Relaxed structures: Pm-3m LuMg(110) on Fm-3m TaC(100)

3 cells of LuMg(110) on 6 of TaC(100), with [1-11] along [011]; the film is strained by +4.0% and −1.9% in the plane and −0.7% along its normal. The learned potential PET-MAD placed the film on the substrate, for up to three pairs of terminations. DFT then relaxed up to 6 Å on each side of the interface, with the rest of the substrate held and the rest of the film rigid, and the same atoms of each slab alone.

The interface (36 C, 15 Lu, 15 Mg and 36 Ta atoms), relaxed in r2SCAN+rVV10:
102
Lattice="6.3008 0 0 0 9.4512 0 0 0 38.4" pbc="T T F"
C 0.004 0.003 7.246
C 3.154 0.003 7.246
C 0.004 3.153 7.246
C 3.154 3.153 7.246
C 0.004 6.303 7.246
C 3.154 6.303 7.246
Ta 1.579 1.579 7.468
Ta 4.73 1.579 7.468
Ta 1.579 4.73 7.468
Ta 4.73 4.73 7.468
Ta 1.579 7.88 7.468
Ta 4.73 7.88 7.468
C 1.576 1.576 9.526
C 4.726 1.576 9.526
C 1.576 4.726 9.526
C 4.726 4.726 9.526
C 1.576 7.876 9.526
C 4.726 7.876 9.526
Ta 0 0 9.605
Ta 3.151 0 9.605
Ta 0 3.15 9.605
Ta 3.151 3.15 9.605
Ta 0 6.301 9.605
Ta 3.151 6.301 9.605
C 0 0 11.777
C 3.15 0 11.777
Ta 1.575 1.575 11.777
Ta 4.726 1.575 11.777
C 0 3.15 11.777
C 3.15 3.15 11.777
Ta 1.575 4.726 11.777
Ta 4.726 4.726 11.777
C 0 6.301 11.777
C 3.15 6.301 11.777
Ta 1.575 7.876 11.777
Ta 4.726 7.876 11.777
Ta 3.156 0.004 14.023
C 1.573 1.573 13.988
C 4.726 1.576 13.986
Ta 0 3.15 14.025
Ta 3.151 3.15 14.024
C 1.577 4.727 13.987
C 4.726 4.724 13.985
Ta 3.155 6.302 14.022
Ta 6.295 6.298 14.022
C 1.575 7.876 13.983
C 4.726 7.876 13.985
Ta 6.297 9.447 14.024
C 0.001 0 16.229
C 3.145 -0.001 16.23
Ta 1.57 1.578 16.228
Ta 4.724 1.565 16.214
C 3.146 3.149 16.227
C 0.004 3.151 16.226
Ta 1.581 4.723 16.228
Ta 4.727 4.734 16.212
C 0.006 6.3 16.229
C 3.15 6.301 16.229
Ta 1.574 7.876 16.21
Ta 4.727 7.876 16.224
Ta 3.127 0.003 18.347
Ta 3.171 3.146 18.331
Ta 6.278 3.155 18.331
Ta 0.024 6.296 18.346
Ta 3.168 6.321 18.339
Ta 6.286 9.429 18.339
C 1.553 1.565 18.537
C 4.716 1.584 18.519
C 1.596 4.734 18.53
C 4.735 4.716 18.508
C 1.577 7.875 18.463
C 4.727 7.875 18.538
Mg 4.274 1.606 20.746
Mg 5.128 4.702 20.731
Mg 1.596 7.879 20.713
Lu 1.149 1.545 20.87
Lu 1.949 4.748 20.859
Lu 4.749 7.882 20.889
Mg 5.94 0.072 23.378
Lu 4.814 3.138 23.447
Mg 3.573 6.191 23.355
Lu 0.411 6.327 23.41
Lu 2.8 9.412 23.404
Mg 1.658 3.137 23.552
Lu 0.572 1.565 25.998
Mg 3.722 1.565 25.998
Lu 2.672 4.716 25.998
Mg 5.823 4.716 25.998
Mg 1.622 7.866 25.998
Lu 4.773 7.866 25.998
Mg 1.629 3.138 28.51
Mg 3.729 6.288 28.51
Mg 5.829 9.438 28.51
Lu 4.777 3.138 28.631
Lu 0.576 6.288 28.631
Lu 2.676 9.439 28.631
Lu 0.577 1.567 31.002
Lu 2.678 4.718 31.002
Lu 4.778 7.868 31.002
Mg 3.728 1.567 31.204
Mg 5.829 4.717 31.204
Mg 1.628 7.868 31.204

The strained slab of Pm-3m LuMg(110) alone (15 Lu and 15 Mg atoms), relaxed in r2SCAN+rVV10:
30
Lattice="6.3008 0 0 0 9.4512 0 0 0 24" pbc="T T F"
Mg 3.737 1.559 6.718
Mg 5.838 4.711 6.717
Mg 1.636 7.86 6.715
Lu 0.587 1.559 6.97
Lu 2.688 4.709 6.97
Lu 4.787 7.86 6.97
Lu 4.788 3.134 9.337
Lu 0.588 6.285 9.337
Lu 2.686 9.433 9.337
Mg 1.637 3.133 9.473
Mg 3.738 6.283 9.473
Mg 5.836 9.435 9.473
Lu 0.584 1.559 12.004
Mg 3.734 1.559 12.004
Lu 2.684 4.709 12.004
Mg 5.835 4.709 12.004
Mg 1.634 7.86 12.004
Lu 4.784 7.86 12.004
Mg 1.64 3.131 14.516
Mg 3.741 6.282 14.516
Mg 5.841 9.432 14.516
Lu 4.788 3.132 14.637
Lu 0.588 6.282 14.637
Lu 2.688 9.433 14.637
Lu 0.589 1.561 17.008
Lu 2.689 4.712 17.008
Lu 4.79 7.862 17.008
Mg 3.74 1.561 17.21
Mg 5.84 4.711 17.21
Mg 1.64 7.862 17.21
